Relaxed crystal structures

ThGe (Cmcm), relaxed in r2SCAN:
{"group": "Cmcm", "cell": {"a": 4.271, "b": 23.547, "c": 4.343}, "sites": [["Th", "4c", 0, 0.063, 0.25], ["Th", "4c", 0, 0.3155, 0.25], ["Ge", "4c", 0, 0.4508, 0.25], ["Ge", "4c", 0, 0.1879, 0.25]]}

YThGe2 (Cmcm), relaxed in r2SCAN:
{"group": "Cmcm", "cell": {"a": 4.35, "b": 22.96, "c": 4.119}, "sites": [["Y", "4c", 0, 0.0627, 0.25], ["Th", "4c", 0, 0.3167, 0.25], ["Ge", "4c", 0, 0.4593, 0.25], ["Ge", "4c", 0, 0.1858, 0.25]]}

ScZrGe2 (Cmcm), relaxed in r2SCAN:
{"group": "Cmcm", "cell": {"a": 3.97, "b": 21.136, "c": 3.784}, "sites": [["Sc", "4c", 0, 0.0632, 0.25], ["Zr", "4c", 0, 0.3162, 0.25], ["Ge", "4c", 0, 0.4559, 0.25], ["Ge", "4c", 0, 0.1879, 0.25]]}

ZrGe (Fm-3m), no spin, relaxed in r2SCAN:
{"group": "Fm-3m", "cell": {"a": 5.471}, "sites": [["Zr", "4a", 0, 0, 0], ["Ge", "4b", 0.5, 0.5, 0.5]]}

LaThGe2 (Cmcm), relaxed in r2SCAN:
{"group": "Cmcm", "cell": {"a": 4.452, "b": 24.191, "c": 4.181}, "sites": [["La", "4c", 0, 0.0658, 0.25], ["Th", "4c", 0, 0.3118, 0.25], ["Ge", "4c", 0, 0.4637, 0.25], ["Ge", "4c", 0, 0.1886, 0.25]]}

LuThGe2 (Cmcm), relaxed in r2SCAN:
{"group": "Cmcm", "cell": {"a": 4.311, "b": 22.598, "c": 4.093}, "sites": [["Lu", "4c", 0, 0.0614, 0.25], ["Th", "4c", 0, 0.3175, 0.25], ["Ge", "4c", 0, 0.4586, 0.25], ["Ge", "4c", 0, 0.1841, 0.25]]}

CaThGe2 (Cmcm), relaxed in r2SCAN:
{"group": "Cmcm", "cell": {"a": 4.427, "b": 23.159, "c": 4.147}, "sites": [["Ca", "4c", 0, 0.0616, 0.25], ["Th", "4c", 0, 0.3158, 0.25], ["Ge", "4c", 0, 0.4646, 0.25], ["Ge", "4c", 0, 0.1864, 0.25]]}

SmThGe2 (Cmcm), relaxed in r2SCAN:
{"group": "Cmcm", "cell": {"a": 4.383, "b": 23.262, "c": 4.145}, "sites": [["Sm", "4c", 0, 0.0635, 0.25], ["Th", "4c", 0, 0.3159, 0.25], ["Ge", "4c", 0, 0.46, 0.25], ["Ge", "4c", 0, 0.187, 0.25]]}

SmThGe2 (Cmcm), relaxed in PBEsol:
{"group": "Cmcm", "cell": {"a": 4.361, "b": 22.96, "c": 4.068}, "sites": [["Sm", "4c", 0, 0.0636, 0.25], ["Th", "4c", 0, 0.3167, 0.25], ["Ge", "4c", 0, 0.4602, 0.25], ["Ge", "4c", 0, 0.1876, 0.25]]}

SmThGe2 (I41/amd), relaxed in r2SCAN:
{"group": "I4_1/amd", "origin": 1, "cell": {"a": 4.265, "c": 46.624}, "sites": [["Sm", "8e", 0, 0, 0.3433], ["Th", "8e", 0, 0, 0.2171], ["Ge", "8e", 0, 0, 0.1457], ["Ge", "8e", 0, 0, 0.2814]]}

SmThGe2 (Amm2), relaxed in r2SCAN:
{"group": "Amm2", "cell": {"a": 4.207, "b": 4.316, "c": 11.065}, "sites": [["Sm", "2a", 0, 0, 0.138], ["Th", "2b", 0.5, 0, 0.8644], ["Ge", "2a", 0, 0, 0.4127], ["Ge", "2b", 0.5, 0, 0.5891]]}
